Relaxed crystal structures

ZnMnO2 (Pmc21), relaxed in r2SCAN+U:
{"group": "Pmc2_1", "cell": {"a": 3.273, "b": 5.769, "c": 5.321}, "sites": [["Mn", "2a", 0, 0.3348, 0], ["Zn", "2b", 0.5, 0.8394, -0.0003], ["O", "2a", 0, 0.3239, 0.3872], ["O", "2b", 0.5, 0.8414, 0.3709]]}

CoMnO2 (P3m1), relaxed in r2SCAN+U:
{"group": "P3m1", "cell": {"a": 3.292, "c": 5.369}, "sites": [["Mn", "1b", "1/3", "2/3", 0], ["O", "1b", "1/3", "2/3", 0.3824], ["Co", "1c", "2/3", "1/3", 0.4973], ["O", "1c", "2/3", "1/3", 0.8652]]}
